Relaxed structures from a DFT study of gaseous Fe(dmbd)(CO)2; name: dicarbonyl(2,3-dimethylbutadiene)iron

They can include metastable forms and fragments. An ion may have rearranged or come apart. Learned potentials proposed many of the starting structures.

The neutral form of Fe(dmbd)(CO)2 (8 C, 1 Fe, 10 H and 2 O atoms, triplet), relaxed in ωB97X-D3(BJ):
21
pbc="F F F"
Fe 0.82 0.594 0.929
C 1.333 0.717 -1.117
C 0.257 -0.178 -0.916
C 0.381 -1.62 -1.356
C -0.907 0.281 -0.183
C -2.033 -0.668 0.164
C -0.927 1.608 0.305
H 2.257 0.315 -1.543
H 1.166 1.779 -1.317
H 1.433 -1.869 -1.556
H -0.006 -2.337 -0.619
H -0.18 -1.774 -2.293
H -2.709 -0.776 -0.701
H -2.626 -0.269 1
H -1.688 -1.674 0.44
H -0.501 2.436 -0.268
H -1.744 1.892 0.975
C 1.832 1.914 1.714
O 2.451 2.754 2.175
C 0.752 -1.046 1.849
O 0.64 -2.079 2.321

The cation of Fe(dmbd)(CO)2 (8 C, 1 Fe, 10 H and 2 O atoms, charge +1, doublet), relaxed in ωB97X-D3(BJ):
21
pbc="F F F"
Fe 0.638 0.58 1.002
C 1.116 1.049 -1.099
C 0.243 -0.02 -1.046
C 0.654 -1.365 -1.592
C -1.027 0.085 -0.296
C -1.865 -1.155 -0.108
C -1.357 1.254 0.362
H 2.101 0.913 -1.553
H 0.809 2.089 -0.944
H 1.657 -1.319 -2.036
H 0.645 -2.15 -0.823
H -0.055 -1.671 -2.377
H -2.26 -1.478 -1.084
H -2.715 -0.958 0.556
H -1.285 -1.995 0.3
H -0.948 2.235 0.095
H -2.238 1.273 1.008
C 2.451 0.538 1.4
O 3.56 0.535 1.615
C 0.111 0.726 2.775
O -0.235 0.834 3.845

The anion of Fe(dmbd)(CO)2 (8 C, 1 Fe, 10 H and 2 O atoms, charge -1, doublet), relaxed in ωB97X-D3(BJ):
21
pbc="F F F"
Fe 0.792 0.566 0.865
C 1.32 0.733 -1.175
C 0.227 -0.168 -0.956
C 0.339 -1.614 -1.392
C -0.917 0.307 -0.225
C -2.057 -0.618 0.145
C -0.91 1.659 0.25
H 2.233 0.311 -1.613
H 1.142 1.78 -1.439
H 1.398 -1.873 -1.554
H -0.063 -2.318 -0.649
H -0.195 -1.785 -2.346
H -2.778 -0.713 -0.688
H -2.602 -0.211 1.011
H -1.718 -1.63 0.414
H -0.524 2.473 -0.373
H -1.728 1.957 0.917
C 1.825 1.593 1.832
O 2.517 2.247 2.508
C 0.841 -0.869 1.899
O 0.859 -1.827 2.57

The neutral form of Fe(dmbd)(CO) (7 C, 1 Fe, 10 H and 1 O atoms, triplet), relaxed in ωB97X-D3(BJ):
19
pbc="F F F"
Fe -1.316 -0.077 0.647
C -0.905 -1.079 -1.147
C 0.294 -0.614 -0.546
C 1.353 -1.623 -0.144
C 0.428 0.753 -0.111
C 1.625 1.143 0.736
C -0.634 1.681 -0.268
H -1.497 -0.435 -1.807
H -0.998 -2.147 -1.36
H 2.298 -1.42 -0.674
H 1.58 -1.606 0.933
H 1.034 -2.641 -0.408
H 1.511 2.169 1.114
H 1.777 0.478 1.6
H 2.548 1.107 0.136
H -0.525 2.675 0.174
H -1.292 1.649 -1.144
C -3.075 -0.031 1.043
O -4.206 0.018 1.227

The cation of Fe(dmbd)(CO) (7 C, 1 Fe, 10 H and 1 O atoms, charge +1, quartet), relaxed in ωB97X-D3(BJ):
19
pbc="F F F"
Fe -1.604 -0.308 0.336
C -0.677 -1.078 -1.464
C 0.341 -0.649 -0.64
C 1.386 -1.635 -0.174
C 0.402 0.741 -0.1
C 1.535 1.091 0.833
C -0.614 1.637 -0.303
H -1.318 -0.382 -2.027
H -0.708 -2.118 -1.798
H 2.371 -1.331 -0.562
H 1.469 -1.677 0.921
H 1.17 -2.643 -0.55
H 1.447 2.127 1.184
H 1.571 0.429 1.71
H 2.497 0.986 0.308
H -0.589 2.622 0.168
H -1.382 1.51 -1.081
C -3.191 0.183 1.331
O -4.105 0.495 1.911

The anion of Fe(dmbd)(CO) (7 C, 1 Fe, 10 H and 1 O atoms, charge -1, quartet), relaxed in ωB97X-D3(BJ):
19
pbc="F F F"
Fe 0.908 -0.623 1.437
C 1.017 -1.717 -0.375
C 0.276 -0.481 -0.637
C 0.798 0.462 -1.7
C -0.811 -0.148 0.194
C -1.531 1.179 0.085
C -1.166 -1.049 1.293
H 1.901 -1.871 -1.01
H 0.441 -2.643 -0.23
H 0.294 0.295 -2.672
H 1.875 0.289 -1.856
H 0.67 1.524 -1.438
H -2.352 1.136 -0.659
H -0.867 2.01 -0.2
H -1.984 1.438 1.055
H -1.969 -0.687 1.95
H -1.258 -2.122 1.071
C 1.662 0.963 1.782
O 2.095 2.044 1.907
